Relaxed crystal structures

MgSe (P63/mmc), relaxed in r2SCAN:
{"group": "P6_3/mmc", "cell": {"a": 3.852, "c": 12.709}, "sites": [["Mg", "4f", "1/3", "2/3", 0.1238], ["Se", "2a", 0, 0, 0], ["Se", "2d", "1/3", "2/3", 0.75]]}

MgSe (Cmcm), relaxed in r2SCAN:
{"group": "Cmcm", "cell": {"a": 3.968, "b": 23.822, "c": 5.466}, "sites": [["Mg", "4c", 0, 0.0556, 0.25], ["Mg", "4c", 0, 0.2121, 0.25], ["Mg", "4c", 0, 0.3741, 0.25], ["Se", "4c", 0, 0.6293, 0.25], ["Se", "4c", 0, 0.7902, 0.25], ["Se", "4c", 0, 0.9474, 0.25]]}

MgSe2 (Pnnm), relaxed in r2SCAN:
{"group": "Pnnm", "cell": {"a": 5.243, "b": 6.479, "c": 4.084}, "sites": [["Mg", "2a", 0, 0, 0], ["Se", "4g", 0.1817, 0.3905, 0]]}

MgSe (Fm-3m), relaxed in LDA:
{"group": "Fm-3m", "cell": {"a": 5.393}, "sites": [["Mg", "4a", 0, 0, 0], ["Se", "4b", 0.5, 0.5, 0.5]]}
